Relaxed structures: Pnnm FeSe2(010) on P3221 SiO2(01-11)

4 cells of FeSe2(010) on 2 of SiO2(01-11), with [001] along [1-213]; the film is strained by +2.3% and −4.3% in the plane and +0.8% along its normal. The learned potential PET-MAD placed the film on the substrate, for up to three pairs of terminations. DFT then relaxed up to 6 Å on each side of the interface, with the rest of the substrate held and the rest of the film rigid, and the same atoms of each slab alone.

The interface (32 Fe, 72 O, 64 Se and 36 Si atoms), relaxed in r2SCAN+rVV10:
204
Lattice="-2.437 6.8404 0 -9.748 0 0 0 0 56" pbc="T T F"
O -11.077 5.478 6.959
O -6.203 5.478 6.959
O -7.939 3.472 7.758
O -3.066 3.472 7.758
Si -7.017 4.816 8.073
Si -2.143 4.816 8.073
O -9.861 1.616 8.223
O -4.987 1.616 8.223
Si -8.438 2.265 8.644
Si -3.564 2.265 8.644
O -7.445 0.99 8.772
O -2.571 0.99 8.772
Si -5.941 0.562 8.929
Si -1.067 0.562 8.929
O -8.102 5.864 8.862
O -3.228 5.864 8.862
O -11.042 4.306 9.431
O -6.168 4.306 9.431
O -8.648 2.708 10.204
O -3.774 2.708 10.204
O -5.596 0.84 10.875
O -0.722 0.84 10.875
Si -11.028 4.703 10.963
Si -6.154 4.703 10.963
O -10.036 5.973 11.246
O -5.162 5.973 11.246
Si -9.575 2.236 11.397
Si -4.701 2.236 11.397
O -7.569 5.136 11.598
O -2.695 5.136 11.598
O -10.605 3.386 11.825
O -5.731 3.386 11.825
Si -8.588 6.329 11.817
Si -3.714 6.329 11.817
O -8.641 1.922 12.652
O -3.767 1.922 12.652
O -8.641 6.646 13.393
O -3.767 6.646 13.393
Si -8.616 2.183 14.248
Si -3.742 2.183 14.248
O -10.51 5.115 14.396
O -5.636 5.115 14.396
O -7.656 3.445 14.568
O -2.782 3.445 14.568
Si -9.575 6.402 14.683
Si -4.701 6.402 14.683
O -10.093 2.519 14.798
O -5.219 2.519 14.798
O -8.073 0.849 14.97
O -3.199 0.849 14.97
Si -11.053 3.78 15.119
Si -6.179 3.78 15.119
O -8.641 6.158 15.974
O -3.767 6.158 15.974
O -11.078 4.042 16.714
O -6.204 4.042 16.714
Si -8.616 6.419 17.569
Si -3.742 6.419 17.569
O -8.073 2.51 17.717
O -3.199 2.51 17.717
O -5.219 0.84 17.89
O -0.345 0.84 17.89
Si -7.138 3.797 18.005
Si -2.264 3.797 18.005
O -10.093 6.755 18.12
O -5.219 6.755 18.12
O -8.073 5.085 18.292
O -3.199 5.085 18.292
Si -8.616 1.176 18.44
Si -3.742 1.176 18.44
O -6.204 3.553 19.295
O -1.33 3.553 19.295
O -8.641 1.437 20.036
O -3.767 1.437 20.036
Si -6.153 3.842 20.886
Si -10.958 3.876 20.894
O -5.138 5.055 21.225
O -9.989 5.15 21.177
O -3.19 6.798 21.285
Si -9.497 1.222 21.383
Si -4.625 1.298 21.395
O -7.624 4.156 21.425
O -2.668 4.22 21.486
O -7.867 6.745 21.487
O -5.715 2.461 21.557
O -10.368 2.563 21.631
Si -8.563 5.358 21.938
Si -3.703 5.39 21.906
O -8.399 0.959 22.552
O -3.575 1.552 22.595
O -8.7 5.235 23.533
O -3.826 5.46 23.518
Si -8.593 0.966 24.153
Si -3.866 1.265 24.153
O -5.857 4.1 24.325
O -6.11 6.55 24.326
O -0.447 1.202 24.354
O -10.687 3.839 24.522
O -5.39 1.583 24.577
Si -4.985 5.453 24.68
O -7.855 2.274 24.804
Si -9.628 5.066 24.857
O -10.491 6.479 24.865
O -2.856 2.144 25.075
Si -1.258 2.383 25.098
Si -6.349 2.782 25.054
O -8.89 4.718 26.219
O -4.488 5.65 26.168
Se -4.787 0.131 27.24
Se -10.243 2.035 27.255
Se -5.935 3.396 27.282
Se -11.54 5.309 27.302
Fe -9.624 4.145 28.029
Fe -5.357 5.69 27.973
Fe -8.454 0.598 28.136
Fe -4.135 2.206 28.144
Se -2.346 0.986 28.769
Se -7.839 2.788 28.771
Se -3.491 4.461 28.773
Se -9.006 6.264 28.787
Se -10.516 3.662 30.134
Se -6.265 5.349 30.108
Se -9.315 0.203 30.171
Se -5.041 1.914 30.176
Fe -1.386 1.449 30.874
Fe -6.868 3.175 30.881
Fe -2.602 4.874 30.92
Fe -8.087 6.593 30.916
Se -7.482 0.994 31.674
Se -3.208 2.697 31.674
Se -8.701 4.411 31.664
Se -4.444 6.105 31.657
Se -4.741 0.134 33.025
Se -10.224 1.844 33.025
Se -5.959 3.554 33.025
Se -11.442 5.264 33.025
Fe -8.389 0.602 33.788
Fe -4.124 2.312 33.788
Fe -9.607 4.022 33.788
Fe -5.343 5.732 33.788
Se -2.285 1.068 34.552
Se -7.769 2.778 34.552
Se -3.504 4.488 34.552
Se -8.987 6.198 34.552
Se -9.293 0.213 35.919
Se -5.028 1.923 35.919
Se -10.511 3.633 35.919
Se -6.246 5.343 35.919
Fe -1.382 1.456 36.685
Fe -6.865 3.166 36.685
Fe -2.6 4.876 36.685
Fe -8.084 6.586 36.685
Se -7.482 0.987 37.447
Se -3.218 2.697 37.447
Se -8.701 4.408 37.447
Se -4.436 6.118 37.447
Se -4.741 0.134 38.815
Se -10.224 1.844 38.815
Se -5.959 3.554 38.815
Se -11.442 5.264 38.815
Fe -8.389 0.602 39.578
Fe -4.124 2.312 39.578
Fe -9.607 4.022 39.578
Fe -5.343 5.732 39.578
Se -2.285 1.068 40.342
Se -7.769 2.778 40.342
Se -3.504 4.488 40.342
Se -8.987 6.198 40.342
Se -9.293 0.213 41.708
Se -5.028 1.923 41.708
Se -10.511 3.633 41.708
Se -6.246 5.343 41.708
Fe -1.382 1.456 42.475
Fe -6.865 3.166 42.475
Fe -2.6 4.876 42.475
Fe -8.084 6.586 42.475
Se -7.482 0.987 43.236
Se -3.218 2.697 43.236
Se -8.701 4.408 43.236
Se -4.436 6.118 43.236
Se -4.74 0.137 44.597
Se -10.223 1.847 44.597
Se -5.958 3.557 44.597
Se -11.442 5.267 44.597
Fe -8.387 0.609 45.357
Fe -4.122 2.319 45.357
Fe -9.605 4.029 45.357
Fe -5.34 5.739 45.357
Se -2.304 1.068 46.128
Se -7.787 2.778 46.128
Se -3.522 4.488 46.128
Se -9.006 6.198 46.128
Se -9.303 0.208 47.537
Se -5.039 1.918 47.537
Se -10.522 3.628 47.537
Se -6.257 5.338 47.537
Fe -1.46 1.417 48.145
Fe -6.943 3.127 48.145
Fe -2.678 4.837 48.145
Fe -8.162 6.547 48.145
Se -7.508 0.991 49.06
Se -3.244 2.701 49.06
Se -8.727 4.411 49.06
Se -4.462 6.122 49.06

The strained slab of Pnnm FeSe2(010) alone (32 Fe and 64 Se atoms), relaxed in r2SCAN+rVV10:
96
Lattice="-2.437 6.8404 0 -9.748 0 0 0 0 35.84" pbc="T T F"
Se -4.747 0.175 6.993
Se -10.23 1.884 6.993
Se -5.965 3.595 6.993
Se -11.448 5.305 6.993
Fe -8.439 0.601 7.901
Fe -4.174 2.311 7.901
Fe -9.657 4.021 7.901
Fe -5.392 5.732 7.901
Se -2.298 1.087 8.537
Se -7.781 2.797 8.537
Se -3.516 4.507 8.537
Se -9 6.217 8.537
Se -9.301 0.233 9.937
Se -5.036 1.943 9.937
Se -10.52 3.653 9.937
Se -6.255 5.363 9.937
Fe -1.37 1.482 10.686
Fe -6.853 3.192 10.686
Fe -2.588 4.902 10.686
Fe -8.072 6.612 10.686
Se -7.47 1.01 11.454
Se -3.205 2.72 11.454
Se -8.688 4.43 11.454
Se -4.424 6.14 11.454
Se -4.731 0.157 12.814
Se -10.214 1.867 12.814
Se -5.949 3.577 12.814
Se -11.432 5.287 12.814
Fe -8.379 0.626 13.577
Fe -4.114 2.336 13.577
Fe -9.597 4.046 13.577
Fe -5.333 5.756 13.577
Se -2.275 1.091 14.34
Se -7.758 2.801 14.34
Se -3.494 4.511 14.34
Se -8.977 6.221 14.34
Se -9.283 0.237 15.707
Se -5.018 1.947 15.707
Se -10.501 3.657 15.707
Se -6.237 5.367 15.707
Fe -1.372 1.479 16.473
Fe -6.855 3.189 16.473
Fe -2.59 4.899 16.473
Fe -8.074 6.609 16.473
Se -7.472 1.011 17.235
Se -3.208 2.721 17.235
Se -8.691 4.431 17.235
Se -4.426 6.141 17.235
Se -4.731 0.157 18.603
Se -10.214 1.867 18.603
Se -5.949 3.577 18.603
Se -11.432 5.287 18.603
Fe -8.379 0.626 19.366
Fe -4.114 2.336 19.366
Fe -9.597 4.046 19.366
Fe -5.333 5.756 19.366
Se -2.275 1.091 20.13
Se -7.758 2.801 20.13
Se -3.494 4.511 20.13
Se -8.977 6.221 20.13
Se -9.283 0.237 21.497
Se -5.018 1.947 21.497
Se -10.501 3.657 21.497
Se -6.237 5.367 21.497
Fe -1.372 1.479 22.263
Fe -6.855 3.189 22.263
Fe -2.59 4.899 22.263
Fe -8.074 6.609 22.263
Se -7.472 1.011 23.024
Se -3.208 2.721 23.024
Se -8.691 4.431 23.024
Se -4.426 6.141 23.024
Se -4.73 0.16 24.385
Se -10.213 1.871 24.385
Se -5.949 3.581 24.385
Se -11.432 5.291 24.385
Fe -8.377 0.632 25.146
Fe -4.112 2.343 25.146
Fe -9.595 4.053 25.146
Fe -5.33 5.763 25.146
Se -2.294 1.091 25.917
Se -7.777 2.801 25.917
Se -3.513 4.511 25.917
Se -8.996 6.221 25.917
Se -9.293 0.231 27.326
Se -5.029 1.941 27.326
Se -10.512 3.651 27.326
Se -6.247 5.361 27.326
Fe -1.45 1.44 27.934
Fe -6.933 3.151 27.934
Fe -2.669 4.861 27.934
Fe -8.152 6.571 27.934
Se -7.499 1.015 28.848
Se -3.234 2.725 28.848
Se -8.717 4.435 28.848
Se -4.452 6.145 28.848
